Relaxed structures: Ir(111) on In2O3(0001) (corundum structure)

The metal film is strained to fit the substrate, and the learned potential PET-MAD placed it. DFT then relaxed the substrate's upper half and the film's two nearest planes, with the rest of the film rigid.

The substrate's slab alone (24 In and 36 O atoms), relaxed in r2SCAN+rVV10:
60
Lattice="8.2459 4.7608 0 0 9.5216 0 0 0 28.1605" pbc="T T F"
In 2.747 1.589 5.5
In 5.496 6.35 5.5
In 8.244 11.11 5.5
O 0.769 1.693 5.641
O 3.828 3.248 5.644
O 0.897 4.583 5.643
O 6.395 4.583 5.643
O 3.518 6.454 5.641
O 1.079 8.009 5.644
O 6.577 8.009 5.644
O 3.646 9.344 5.643
O 6.266 11.215 5.641
In -0.001 0.001 6.588
In 2.748 4.762 6.588
In 5.497 9.523 6.588
In 0 3.174 7.047
In 5.497 3.174 7.047
In 2.749 7.935 7.047
O 1.918 3.316 8.079
O 4.413 4.763 8.082
O 1.915 6.201 8.082
O 7.412 6.201 8.082
O 4.667 8.077 8.079
O 1.664 9.524 8.082
O 7.161 9.524 8.082
O 4.664 10.962 8.082
O 7.415 12.838 8.079
In 2.749 1.587 8.978
In 0 6.348 8.978
In 5.497 6.348 8.978
In -0.001 -0.001 9.599
In 2.748 4.76 9.599
In 5.497 9.521 9.599
O 1.077 1.575 10.532
O 3.573 3.038 10.533
O 0.844 4.904 10.532
O 6.341 4.904 10.532
O 3.825 6.336 10.532
O 0.825 7.799 10.533
O 6.322 7.799 10.533
O 3.593 9.665 10.532
O 6.574 11.097 10.532
In 2.747 7.932 11.558
In 8.244 7.932 11.558
In 5.496 12.693 11.558
In 5.495 6.345 12.024
In 2.747 11.106 12.024
In 8.244 11.106 12.024
O 1.664 3.098 12.954
O 4.726 4.651 12.953
O 1.85 6.526 12.953
O 7.347 6.526 12.953
O 4.413 7.858 12.954
O 1.977 9.412 12.953
O 7.474 9.412 12.953
O 4.599 11.287 12.953
O 7.161 12.619 12.954
In 2.747 4.758 13.069
In 5.495 9.519 13.069
In 8.244 14.28 13.069

The strained film alone (52 Ir atoms), relaxed in r2SCAN+rVV10:
52
Lattice="8.2459 4.7608 0 0 9.5216 0 0 0 28.1605" pbc="T T F"
Ir 0.986 0.68 15.368
Ir 2.889 2.511 15.368
Ir 0.351 3.243 15.368
Ir 4.792 4.342 15.368
Ir 2.254 5.074 15.368
Ir 6.694 6.173 15.368
Ir 4.157 6.905 15.368
Ir 1.62 7.638 15.368
Ir 6.06 8.736 15.368
Ir 3.523 9.469 15.368
Ir 7.963 10.567 15.368
Ir 5.426 11.3 15.368
Ir 7.329 13.131 15.368
Ir 1.408 2.143 17.577
Ir 3.311 3.974 17.577
Ir 0.773 4.707 17.577
Ir 7.751 5.073 17.577
Ir 5.213 5.805 17.577
Ir 2.676 6.538 17.577
Ir 0.139 7.27 17.577
Ir 7.116 7.637 17.577
Ir 4.579 8.369 17.577
Ir 2.042 9.101 17.577
Ir 6.482 10.2 17.577
Ir 3.945 10.932 17.577
Ir 5.848 12.764 17.577
Ir 4.368 2.876 19.792
Ir 1.831 3.608 19.792
Ir 6.271 4.707 19.792
Ir 3.734 5.439 19.792
Ir 1.196 6.172 19.792
Ir 8.174 6.538 19.792
Ir 5.637 7.271 19.792
Ir 3.099 8.003 19.792
Ir 0.562 8.735 19.792
Ir 7.539 9.102 19.792
Ir 5.002 9.834 19.792
Ir 2.465 10.566 19.792
Ir 6.905 11.665 19.792
Ir 0.985 0.679 22.006
Ir 2.888 2.51 22.006
Ir 0.351 3.242 22.006
Ir 4.791 4.341 22.006
Ir 2.254 5.073 22.006
Ir 6.694 6.172 22.006
Ir 4.157 6.904 22.006
Ir 1.619 7.637 22.006
Ir 6.059 8.735 22.006
Ir 3.522 9.468 22.006
Ir 7.962 10.566 22.006
Ir 5.425 11.299 22.006
Ir 7.328 13.13 22.006
